Computed properties of Nb8Pd (I4/mmm)

The starting structure is a guess, made by putting other elements into another crystal's structure, and relaxing or resizing it with learned potentials.

How was it computed?
The geometry is from r2SCAN (VASP, 500 eV cutoff) under symmetry constraints. Values from PBEsol (VASP), the machine-learned potential MACE-MPA-0 and BEEF-vdW (VASP) follow a separate relaxation.

Computing times, on virtual CPUs of a shared Intel Xeon server
Method | k-points | One run
r2SCAN (VASP) | 10×10×10 | not given
r2SCAN (GPAW) | 10×10×10 | 15 min on 8 CPUs
PBEsol (VASP) | 10×10×10 | not given
BEEF-vdW (VASP) | 10×10×10 | not given
rSCAN (VASP) | 10×10×10 | not given
MACE-MPA-0 | n/a | under 1 s on 1 CPU
One run is the wall time to compute the 9-atom cell from scratch, at fixed geometry with those k-points, plus any analysis of its bands, orbitals and charges, which differs between methods.

BEEF-vdW is a GGA with nonlocal correlation for dispersion forces, fitted with surface chemistry in mind. The density of states is a broadened average over interpolated bands, and can be 20% or more from the value at the Fermi level itself.

Where are the atoms?
The crystal is tetragonal (I4/mmm). Its primitive cell in POSCAR format:
Nb8Pd
1.0
0 0 -3.3548
4.866 -4.866 -1.6774
-4.866 -4.866 1.6774
Nb Pd
8 1
Direct
0.6669 0 0.3339
0.3331 0 0.6661
0.3331 0.3339 0
0.6669 0.6661 0
0.6693 0.3307 0.6693
0.3307 0.6693 0.3307
0 0.6693 0.6693
0 0.3307 0.3307
0 0 0

What does the calculation predict?
Formation energy (eV/atom): r2SCAN gives −0.097, PBEsol gives −0.092, MACE-MPA-0 gives −0.077, BEEF-vdW gives −0.079
Volume per atom (Å³): r2SCAN gives 17.65, PBEsol gives 17.18, MACE-MPA-0 gives 17.86, BEEF-vdW gives 17.92
Bulk modulus (GPa): MACE-MPA-0 gives 178
Density of states within 0.4 eV of E_F (states/eV per atom): r2SCAN gives 0.89, PBEsol gives 0.92, BEEF-vdW gives 0.99

It has no band gap in r2SCAN, and the states at the Fermi level are mainly Nb d.

What is known of its stability?
At 0 K, MACE-MPA-0 finds it unstable, with imaginary vibration in a supercell of 36 atoms (down to 47i cm⁻¹).